Relaxed structures: InAs0.5P0.5/In0.4375Al0.0625Ga0.5As on InP(001)

Each layer is strained to the substrate's lattice, and an alloy is one quasirandom cell.

A superlattice of the two layers (Al2As38Ga10In36P10), relaxed in r2SCAN:
96
Lattice="8.3226 0 0 0 8.3226 0 0 0 35.669" pbc="T T T"
In 0.018 8.284 0.739
In 0.055 4.197 0.78
In 4.11 4.184 0.815
In 4.145 8.295 0.783
P 2.075 4.177 2.322
As 6.251 4.191 2.304
As 2.071 8.308 2.342
As 6.252 8.289 2.306
In 2.074 2.132 3.815
In 6.249 2.079 3.836
In 2.111 6.19 3.864
In 6.208 6.239 3.912
As 0.009 2.097 5.397
As 4.153 2.094 5.384
As 0.013 6.224 5.409
P 4.144 6.222 5.386
In 0.047 0.001 6.936
In 4.161 4.204 6.926
In 4.115 8.274 6.878
In 8.32 4.159 6.985
P 2.095 4.173 8.416
P 6.224 4.177 8.417
P 2.098 8.306 8.421
As 6.226 8.307 8.419
In 2.12 2.082 9.857
In 6.198 2.128 9.905
In 2.078 6.236 9.905
In 6.244 6.194 9.952
As 0.013 2.098 11.407
P 4.144 2.099 11.379
P 0.014 6.221 11.404
P 4.147 6.223 11.381
In 4.161 0.001 12.805
In 4.115 4.16 12.864
In 8.318 8.274 12.895
In 0.048 4.207 12.955
P 2.121 4.179 14.425
As 6.204 4.168 14.424
As 2.117 8.309 14.404
As 6.2 8.314 14.417
In 2.127 2.118 15.9
In 2.179 6.208 15.948
In 6.187 2.079 15.977
In 6.137 6.243 15.994
As 0.026 2.082 17.422
As 0.009 6.242 17.379
As 4.121 2.076 17.603
P 4.143 6.247 17.584
In 0.025 4.179 18.945
Ga 4.139 4.219 18.888
In 0.035 8.304 18.946
Al 4.134 8.263 18.917
As 6.122 4.168 20.306
As 6.137 8.319 20.327
As 2.206 4.255 20.396
As 2.193 8.223 20.433
In 2.145 2.095 21.88
In 6.173 2.096 21.875
Ga 2.143 6.221 21.863
In 6.193 6.23 21.88
As 0.114 6.15 23.253
As 8.32 2.183 23.361
As 4.055 6.243 23.398
As 4.16 2.075 23.523
Ga 0.044 4.201 24.758
Ga 4.132 4.196 24.784
In 0.036 8.294 24.764
Ga 4.122 8.285 24.796
As 6.239 4.269 26.077
As 2.098 4.165 26.188
As 6.139 8.221 26.161
As 2.182 0.004 26.271
Ga 2.135 2.103 27.586
In 6.186 2.106 27.575
Ga 2.128 6.226 27.573
Ga 6.188 6.223 27.557
As 8.317 6.243 28.808
As 0.105 2.081 28.924
As 4.158 6.228 29.013
As 4.051 2.098 29.127
In 0.04 4.204 30.414
Ga 4.122 4.2 30.442
In 0.037 8.282 30.418
Al 4.13 8.291 30.426
As 6.146 0.001 31.81
As 6.151 4.161 31.803
As 2.173 4.27 31.933
As 2.183 8.208 31.923
In 2.108 2.076 33.372
In 6.212 2.088 33.375
Ga 2.125 6.242 33.39
In 6.212 6.234 33.37
As 0.101 6.231 34.788
As 0.002 2.088 34.902
As 4.071 6.231 34.871
As 4.158 2.089 34.958
